Relaxed surfaces of Ta9S5 (Aem2)

Miller indices refer to the conventional cell with roughly a = 7.4 Å, b = 47.8 Å, c = 5.6 Å. A slab's termination, or an adsorbate's site, needn't be the most stable one. Unless it was free, the lattice is the bulk crystal's, which may come from another functional.

A (021) slab (80 S and 144 Ta atoms), relaxed in r2SCAN with the first 94 atoms held:
224
Lattice="7.4252 0 0 0 49.1526 0 0 0 26.7346" pbc="T T F"
Ta 5.337 24.05 11.176
Ta 2.088 48.626 11.176
S 6.14 21.746 11.4
S 1.285 46.322 11.4
Ta 0.71 6.208 11.529
Ta 6.716 30.784 11.529
Ta 4.854 0.835 11.631
Ta 2.571 25.411 11.631
Ta 0.717 13.982 11.693
S 3.091 23.025 11.696
Ta 6.708 38.558 11.693
S 4.334 47.601 11.696
Ta 2.091 2.295 11.842
Ta 5.33 7.147 11.754
Ta 5.334 26.871 11.842
Ta 2.095 31.723 11.754
S 3.064 10.976 11.909
Ta 5.334 14.924 11.922
S 4.361 35.552 11.909
Ta 2.091 39.5 11.922
Ta 2.596 8.591 11.958
Ta 4.829 33.168 11.958
Ta 6.708 3.24 12.056
Ta 0.717 27.817 12.056
S 6.113 12.461 12.16
S 1.312 37.037 12.16
Ta 5.33 9.976 12.419
S 3.058 13.941 12.424
Ta 2.571 16.325 12.383
Ta 2.095 34.552 12.419
S 4.367 38.518 12.424
Ta 4.854 40.901 12.383
Ta 0.71 10.916 12.636
Ta 5.337 17.746 12.583
Ta 6.716 35.493 12.636
Ta 2.088 42.323 12.583
S 4.367 2.951 12.729
S 3.058 27.527 12.729
Ta 0.053 0.543 12.925
Ta 0.773 18.733 12.857
Ta 7.372 25.119 12.925
Ta 6.652 43.31 12.857
S 1.312 4.394 13.152
S 6.113 28.97 13.152
Ta 0.064 8.256 13.384
Ta 7.361 32.833 13.384
S 3.091 18.432 13.505
S 4.334 43.008 13.505
S 4.361 5.835 13.589
S 3.064 30.411 13.589
Ta 7.372 16.01 13.672
Ta 6.652 22.401 13.719
Ta 0.053 40.586 13.672
Ta 0.773 46.977 13.719
S 6.14 19.709 13.81
S 1.285 44.285 13.81
Ta 2.088 23.406 13.913
Ta 5.337 47.982 13.913
S 1.285 21.102 14.137
S 6.14 45.679 14.137
Ta 6.716 5.564 14.267
Ta 0.71 30.141 14.267
Ta 2.571 0.192 14.368
Ta 6.708 13.338 14.43
S 4.334 22.382 14.434
Ta 4.854 24.768 14.368
Ta 0.717 37.915 14.43
S 3.091 46.958 14.434
Ta 2.095 6.503 14.491
Ta 5.33 31.08 14.491
Ta 5.334 1.651 14.579
S 4.361 10.333 14.646
Ta 2.091 26.228 14.579
S 3.064 34.909 14.646
Ta 4.829 7.948 14.695
Ta 2.091 14.281 14.659
Ta 2.596 32.524 14.695
Ta 5.334 38.857 14.659
Ta 0.717 2.597 14.793
Ta 6.708 27.173 14.793
S 1.312 11.817 14.897
S 6.113 36.394 14.897
Ta 4.854 15.681 15.121
Ta 2.571 40.257 15.121
Ta 2.095 9.332 15.156
S 4.367 13.298 15.161
Ta 5.33 33.908 15.156
S 3.058 37.874 15.161
Ta 2.088 17.103 15.32
Ta 5.337 41.679 15.32
Ta 6.716 10.273 15.374
Ta 0.71 34.849 15.374
S 3.058 2.307 15.466
S 4.367 26.883 15.466
Ta 6.954 2.057 7.664
Ta 0.471 26.633 7.664
S 4.415 7.415 7.899
S 3.01 31.992 7.899
Ta 0.226 17.301 8.435
S 1.263 22.545 8.433
Ta 6.851 24.036 8.435
Ta 7.199 41.878 8.435
S 6.162 47.121 8.433
Ta 0.574 48.612 8.435
S 4.492 23.783 8.512
S 2.933 48.359 8.512
S 2.93 3.939 8.664
S 4.492 11.367 8.74
S 4.496 28.516 8.664
S 2.933 35.944 8.74
Ta 5.198 0.245 8.797
Ta 2.227 24.821 8.797
Ta 6.655 6.838 8.969
Ta 0.77 31.414 8.969
Ta 2.515 1.598 9.139
Ta 2.112 7.776 9.14
S 4.335 19.233 9.08
Ta 4.91 26.174 9.139
Ta 5.313 32.352 9.14
S 3.09 43.81 9.08
S 1.193 13.042 9.218
S 4.402 14.638 9.24
Ta 6.777 14.702 9.205
S 6.233 37.619 9.218
S 3.024 39.215 9.24
Ta 0.648 39.278 9.205
Ta 0.575 4.03 9.331
Ta 6.85 28.606 9.331
Ta 5.138 2.998 9.42
Ta 2.288 27.574 9.42
Ta 4.709 9.149 9.534
Ta 2.127 15.512 9.53
Ta 2.717 33.725 9.534
Ta 5.298 40.088 9.53
Ta 2.157 10.642 9.742
Ta 5.268 35.218 9.742
Ta 4.835 16.97 9.884
Ta 2.591 41.546 9.884
Ta 6.689 11.574 9.993
Ta 2.171 18.289 10.041
Ta 0.736 36.15 9.993
Ta 5.254 42.866 10.041
Ta 7.382 1.321 10.264
Ta 6.558 19.222 10.271
Ta 0.043 25.897 10.264
Ta 0.868 43.798 10.271
S 6.021 5.081 10.482
Ta 7.399 8.963 10.543
S 1.405 29.657 10.482
Ta 0.026 33.539 10.543
S 3.053 6.422 10.86
Ta 0.749 23.059 10.922
S 4.372 30.998 10.86
Ta 6.677 47.635 10.922
Ta 0.039 16.647 11.035
S 1.242 20.331 10.965
Ta 7.386 41.224 11.035
S 6.183 44.908 10.965
Ta 6.685 17.986 15.598
Ta 0.74 42.562 15.598
Ta 0.059 24.463 15.747
Ta 7.366 49.04 15.747
S 6.049 3.759 15.881
S 1.377 28.335 15.881
Ta 7.413 7.551 16.059
Ta 0.012 32.128 16.059
S 4.36 17.838 16.305
S 3.065 42.414 16.305
Ta 0.851 21.802 16.406
Ta 6.574 46.379 16.406
Ta 0.05 15.283 16.495
Ta 7.375 39.859 16.495
Ta 5.326 22.86 16.613
Ta 2.099 47.437 16.613
S 1.184 19.091 16.725
S 6.241 43.667 16.725
Ta 2.732 24.297 16.8
Ta 4.693 48.873 16.8
Ta 5.273 5.917 16.927
Ta 2.152 30.493 16.927
Ta 0.617 4.734 17.085
S 3.031 4.974 17.104
Ta 0.724 12.642 17.058
Ta 6.808 29.311 17.085
S 4.395 29.551 17.104
Ta 6.701 37.218 17.058
Ta 2.049 1.097 17.249
Ta 2.576 7.314 17.173
Ta 5.377 25.674 17.249
Ta 4.849 31.89 17.173
Ta 5.313 13.562 17.322
Ta 2.112 38.138 17.322
Ta 6.522 2.022 17.416
Ta 0.903 26.598 17.416
Ta 5.242 8.747 17.533
Ta 2.743 14.972 17.488
Ta 2.183 33.323 17.533
Ta 4.682 39.548 17.488
S 2.978 22.068 17.579
S 4.447 46.644 17.579
Ta 0.617 9.515 17.899
S 6.228 11.176 17.868
S 6.51 21.303 17.935
Ta 6.808 34.091 17.899
S 1.197 35.752 17.868
S 0.915 45.879 17.935
Ta 5.339 16.376 17.983
Ta 2.087 40.953 17.983
S 3.001 9.509 18.176
S 4.424 34.085 18.176
S 2.934 12.783 18.314
Ta 0.844 17.28 18.252
S 4.491 37.359 18.314
Ta 6.581 41.856 18.252
S 4.364 1.428 18.454
S 3.061 26.004 18.454
Ta 7.018 6.961 18.653
Ta 0.407 31.537 18.653
S 0.915 2.843 18.751
S 6.51 27.42 18.751
S 2.977 16.631 19.193
S 4.448 41.208 19.193
S 6.578 17.222 19.85
S 0.847 41.799 19.85

A (011) slab (40 S and 72 Ta atoms), relaxed in r2SCAN with the first 50 atoms held:
112
Lattice="7.4252 0 0 0 24.0889 0 0 0 26.8743" pbc="T T F"
Ta 7.372 2.765 11.258
S 3.064 8.098 11.316
Ta 0.717 15.648 11.299
Ta 5.334 16.61 11.42
Ta 2.571 18.054 11.72
Ta 5.337 19.49 11.756
S 3.064 12.686 11.856
S 6.113 14.19 11.936
Ta 0.773 20.501 11.916
Ta 0.71 7.906 12.021
S 3.058 15.691 12.031
Ta 5.33 8.864 12.137
Ta 2.596 10.323 12.176
Ta 6.652 0.154 12.356
Ta 2.088 1.175 12.435
Ta 5.33 11.75 12.476
Ta 0.71 12.71 12.585
S 3.091 20.275 12.595
Ta 4.854 2.58 12.732
Ta 2.091 4.054 12.775
S 6.14 21.579 12.752
Ta 6.708 5.018 12.881
S 1.285 23 12.919
Ta 7.372 17.888 13.035
S 4.334 0.216 13.068
S 4.367 4.806 13.583
Ta 0.064 10.152 13.63
S 1.312 6.288 13.839
Ta 0.053 2.436 14.051
S 4.361 7.77 14.109
Ta 6.708 15.32 14.092
Ta 2.091 16.282 14.213
Ta 4.854 17.726 14.512
Ta 2.088 19.161 14.549
S 4.361 12.358 14.648
S 1.312 13.862 14.729
Ta 6.652 20.173 14.709
Ta 6.716 7.578 14.813
S 4.367 15.363 14.824
Ta 2.095 8.536 14.93
Ta 4.829 9.995 14.968
Ta 0.773 23.914 15.149
Ta 5.337 0.847 15.228
Ta 2.095 11.422 15.269
Ta 6.716 12.381 15.378
S 4.334 19.947 15.387
Ta 2.571 2.251 15.525
S 1.285 21.251 15.545
Ta 5.334 3.725 15.568
Ta 0.717 4.689 15.674
Ta 0.163 18.568 7.686
S 4.267 20.538 8.074
S 4.43 8.69 8.274
Ta 6.954 3.193 8.649
S 4.484 12.709 8.661
Ta 6.745 16.076 8.749
S 4.368 16.011 8.793
S 1.172 14.436 8.944
Ta 2.092 16.923 8.973
Ta 4.792 18.398 9.163
Ta 2.107 19.749 9.157
Ta 6.468 20.668 9.283
Ta 6.657 8.236 9.41
Ta 2.101 9.211 9.452
Ta 0.516 0.556 9.742
S 2.92 5.315 9.707
Ta 4.707 10.597 9.708
Ta 2.15 12.111 9.739
S 2.897 0.609 9.778
S 1.126 21.897 9.801
Ta 6.677 13.062 9.884
Ta 5.155 1.59 9.974
S 5.912 23.355 9.968
Ta 2.466 2.971 10.149
Ta 0.532 5.404 10.098
Ta 5.153 4.397 10.301
Ta 0.022 18.219 10.346
Ta 7.395 10.536 10.728
S 6.007 6.636 11.089
Ta 0.033 17.524 15.919
S 6.126 22.658 15.873
S 3.088 23.965 15.923
S 3.064 4.53 16.358
Ta 7.413 9.725 16.373
S 6.062 5.986 16.628
Ta 0.693 14.952 16.774
Ta 7.376 2.13 16.931
Ta 5.289 15.907 16.941
Ta 2.71 17.333 16.959
Ta 5.317 18.784 17.266
Ta 0.841 19.766 17.389
Ta 5.257 8.216 17.452
Ta 2.581 9.584 17.493
Ta 5.242 11.088 17.673
S 6.198 13.572 17.742
Ta 0.662 7.054 17.762
Ta 0.587 11.915 17.92
Ta 6.575 23.753 17.94
Ta 2.107 0.651 17.991
Ta 4.671 2.111 17.997
S 2.969 11.961 17.987
S 2.892 15.25 18.029
S 3.085 7.364 18.219
Ta 2.037 3.542 18.275
Ta 6.495 4.427 18.343
S 2.961 19.211 18.42
S 6.522 19.989 18.943
Ta 7.026 9.444 19.016
S 4.458 24.072 19.068
S 4.328 3.998 19.436
S 0.909 23.217 19.394
S 0.863 5.351 19.635

A (031) slab (40 S and 72 Ta atoms), relaxed in r2SCAN with the first 54 atoms held:
112
Lattice="7.4252 0 0 0 25.3679 0 0 0 28.4558" pbc="T T F"
Ta 5.334 25.03 11.866
Ta 6.716 3.586 11.978
Ta 0.773 16.83 11.997
Ta 0.717 0.579 12.181
Ta 2.095 4.495 12.303
Ta 7.372 14.034 12.514
S 3.091 16.46 12.609
Ta 4.829 5.909 12.661
S 3.058 0.218 12.819
Ta 7.372 23.171 12.754
S 4.361 8.285 12.87
Ta 6.708 11.297 12.979
S 6.14 17.697 13.05
Ta 2.095 7.236 13.269
S 1.312 9.734 13.279
Ta 2.091 12.209 13.309
Ta 6.652 20.383 13.25
S 6.113 1.607 13.395
S 1.285 19.047 13.526
Ta 6.716 8.147 13.586
Ta 2.088 21.362 13.552
S 4.367 11.178 13.702
Ta 4.854 13.551 13.919
S 3.064 2.993 13.985
Ta 7.361 5.422 14.043
S 4.334 20.287 13.958
Ta 4.854 22.666 14.151
Ta 2.088 14.943 14.27
Ta 2.091 24.095 14.518
Ta 0.71 2.651 14.63
Ta 6.652 15.895 14.649
Ta 6.708 25.012 14.833
Ta 5.33 3.56 14.954
Ta 0.053 13.099 15.165
Ta 2.596 4.974 15.313
S 4.334 15.525 15.261
Ta 0.053 22.236 15.406
S 3.064 7.35 15.522
S 4.367 24.651 15.471
Ta 0.717 10.362 15.631
S 1.285 16.762 15.702
Ta 5.33 6.301 15.921
S 6.113 8.799 15.931
Ta 0.773 19.448 15.902
S 1.312 0.672 16.047
Ta 5.334 11.274 15.96
Ta 0.71 7.212 16.238
S 6.14 18.112 16.178
Ta 5.337 20.427 16.204
S 3.058 10.243 16.354
S 4.361 2.058 16.637
Ta 2.571 12.616 16.57
S 3.091 19.352 16.61
Ta 0.064 4.487 16.695
Ta 0.486 25.258 7.67
S 1.258 21.087 8.089
S 4.502 22.347 8.132
Ta 6.856 22.599 8.168
S 3.003 5.178 8.49
Ta 2.242 23.34 8.588
S 4.505 1.638 8.858
Ta 4.904 24.622 9.109
Ta 2.299 0.642 9.522
Ta 0.769 4.478 9.492
Ta 6.853 1.666 9.553
S 2.923 9.006 9.75
Ta 5.316 5.396 9.764
Ta 7.367 15.014 10.003
Ta 0.055 24.261 10.187
Ta 2.716 6.72 10.308
S 6.21 10.627 10.438
S 2.998 12.159 10.646
Ta 0.619 12.281 10.555
Ta 0.751 21.467 10.574
Ta 5.263 8.177 10.676
S 1.406 2.582 10.821
S 6.34 19.917 10.784
Ta 5.345 22.278 10.9
Ta 0.728 9.083 11.025
Ta 5.252 13.091 10.987
S 3.075 21.135 11.235
S 4.373 3.874 11.332
Ta 0.027 6.425 11.291
Ta 2.521 14.452 11.396
Ta 2.685 23.616 11.43
Ta 5.36 15.766 11.762
Ta 2.701 21.764 16.472
Ta 5.339 13.979 16.921
Ta 5.292 23.166 17.07
Ta 6.74 1.568 17.273
Ta 0.74 14.825 17.279
Ta 2.09 2.732 17.378
Ta 0.807 24.131 17.355
Ta 4.922 4.067 17.83
Ta 7.381 12.05 17.893
S 3.064 14.63 17.996
Ta 2.187 5.403 18.236
Ta 6.714 9.368 18.181
S 2.926 23.32 18.296
Ta 2.121 10.257 18.535
S 4.426 6.314 18.637
S 6.299 15.78 18.575
Ta 6.812 6.207 18.67
S 6.341 24.859 18.683
S 1.225 7.827 18.811
Ta 4.684 11.631 18.842
Ta 0.118 3.473 19.169
S 4.506 9.382 19.463
Ta 2.103 12.973 19.493
Ta 6.593 13.824 19.854
S 4.457 13.089 20.725
S 0.876 13.633 21.439
